Relaxed structures: GaAs0.125P0.875/GaAs0.75P0.25 on GaP(110)

Each layer is strained to the substrate's lattice, and an alloy is one quasirandom cell.

A superlattice of the two layers (As28Ga64P36), relaxed in r2SCAN:
128
Lattice="7.6863 0 0 0 10.87 0 0 0 31.5949" pbc="T T T"
P 1.938 4.094 0.943
P 5.75 4.091 0.944
P 1.941 9.47 0.943
P 5.747 9.469 0.943
Ga 7.68 10.773 0.926
Ga 3.852 10.854 0.929
Ga 7.684 5.425 0.951
Ga 3.847 5.456 0.952
Ga 1.965 2.702 2.826
P 3.853 1.326 2.868
As 7.678 1.324 2.876
Ga 5.723 2.741 2.872
P 3.85 6.796 2.891
P 7.68 6.795 2.876
Ga 1.925 8.144 2.894
Ga 5.762 8.154 2.888
As 1.926 4.064 4.82
P 5.759 4.067 4.821
Ga 3.884 5.464 4.829
Ga 7.645 5.461 4.816
P 1.929 9.488 4.832
P 5.759 9.489 4.832
Ga 3.844 10.861 4.821
Ga 0.001 10.828 4.872
P 3.852 1.333 6.763
P 7.679 1.334 6.773
Ga 1.924 2.671 6.797
Ga 5.763 2.708 6.756
P 3.85 6.786 6.765
P 7.68 6.787 6.761
Ga 1.93 8.132 6.757
Ga 5.758 8.141 6.762
P 1.929 4.074 8.682
P 5.759 4.072 8.683
Ga 3.847 5.435 8.689
Ga 7.684 5.425 8.691
P 1.931 9.484 8.684
P 5.759 9.483 8.684
Ga 3.853 10.849 8.691
Ga 7.681 10.814 8.659
P 3.853 1.332 10.623
As 7.68 1.331 10.636
Ga 1.966 2.709 10.583
Ga 5.724 2.745 10.625
P 3.85 6.789 10.625
P 7.68 6.788 10.621
Ga 1.922 8.14 10.623
Ga 5.765 8.149 10.616
As 1.928 4.075 12.57
P 5.756 4.077 12.568
Ga 3.883 5.475 12.58
Ga 7.644 5.461 12.567
P 1.931 9.484 12.56
P 5.756 9.485 12.559
Ga 0.001 10.812 12.62
Ga 3.843 10.854 12.567
P 3.851 1.334 14.502
P 7.677 1.334 14.512
Ga 1.921 2.652 14.52
Ga 5.764 2.691 14.477
P 3.849 6.803 14.514
P 7.679 6.804 14.501
Ga 1.925 8.134 14.481
Ga 5.76 8.144 14.485
Ga 3.851 0.065 16.478
Ga 7.677 0.071 16.481
As 1.918 4.063 16.489
As 5.767 4.056 16.493
Ga 3.847 5.482 16.452
Ga 7.681 5.495 16.455
As 1.919 9.51 16.491
As 5.766 9.505 16.49
As 3.852 1.366 18.544
As 7.675 1.372 18.531
Ga 1.923 2.778 18.539
As 3.849 6.76 18.52
As 7.679 6.765 18.535
Ga 1.927 8.181 18.522
Ga 5.758 8.19 18.517
Ga 5.761 2.817 18.589
Ga 0 0.015 20.536
Ga 3.842 0.059 20.596
As 1.927 4.087 20.57
P 5.755 4.093 20.573
Ga 3.882 5.473 20.589
Ga 7.644 5.46 20.601
As 1.933 9.486 20.557
As 5.753 9.487 20.557
P 3.853 1.367 22.548
As 7.678 1.36 22.536
Ga 5.725 2.753 22.511
P 3.849 6.783 22.546
P 7.679 6.781 22.55
Ga 1.92 8.105 22.548
Ga 1.963 2.714 22.555
Ga 5.764 8.114 22.554
Ga 7.677 0.03 24.55
Ga 3.851 0.069 24.512
As 1.927 4.081 24.548
Ga 3.848 5.502 24.514
Ga 7.681 5.493 24.514
As 1.93 9.494 24.548
As 5.754 9.49 24.548
As 5.759 4.073 24.552
As 3.852 1.358 26.586
As 7.676 1.366 26.574
Ga 1.925 2.771 26.583
Ga 5.759 2.808 26.635
As 3.849 6.766 26.585
As 7.679 6.774 26.589
Ga 1.93 8.186 26.593
Ga 5.755 8.196 26.589
Ga 0.001 0.031 28.589
Ga 3.843 0.066 28.649
As 1.925 4.076 28.62
P 5.759 4.082 28.625
Ga 3.883 5.462 28.636
Ga 7.644 5.46 28.648
As 1.93 9.49 28.628
As 5.757 9.492 28.629
P 3.852 1.366 30.608
As 7.679 1.363 30.594
Ga 1.966 2.734 30.632
Ga 5.723 2.77 30.59
P 3.849 6.768 30.594
P 7.68 6.768 30.607
Ga 1.925 8.103 30.622
Ga 5.761 8.112 30.629
